Relaxed surfaces of GaS (C2/m)

Miller indices refer to the conventional cell with roughly a = 16.4 Å, b = 3.6 Å, c = 9.6 Å, beta = 106.0°. A slab's termination, or an adsorbate's site, needn't be the most stable one. Unless it was free, the lattice is the bulk crystal's, which may come from another functional.

A (20-1) slab (12 Ga and 12 S atoms), relaxed in r2SCAN:
24
Lattice="3.5939 0 0 1.7969 10.7826 0 0 0 26.1047" pbc="T T F"
S 1.797 1.747 6.972
S 1.797 9.279 7.779
S 3.594 4.955 7.874
Ga 3.594 0.81 8.133
Ga 1.797 3.566 8.433
Ga 3.594 8.694 9.173
Ga 3.594 6.344 9.806
Ga 3.594 0.692 10.542
Ga 1.797 3.443 10.842
S 3.594 10.088 11.103
S 1.797 5.754 11.201
S 3.594 2.507 12
S 1.797 8.276 14.104
S 3.594 5.028 14.904
S 1.797 0.694 15.002
Ga 3.594 7.34 15.262
Ga 1.797 10.09 15.563
Ga 1.797 4.438 16.299
Ga 1.797 2.089 16.932
Ga 3.594 7.217 17.671
Ga 1.797 9.972 17.972
S 1.797 5.828 18.231
S 3.594 1.504 18.325
S 3.594 9.035 19.133
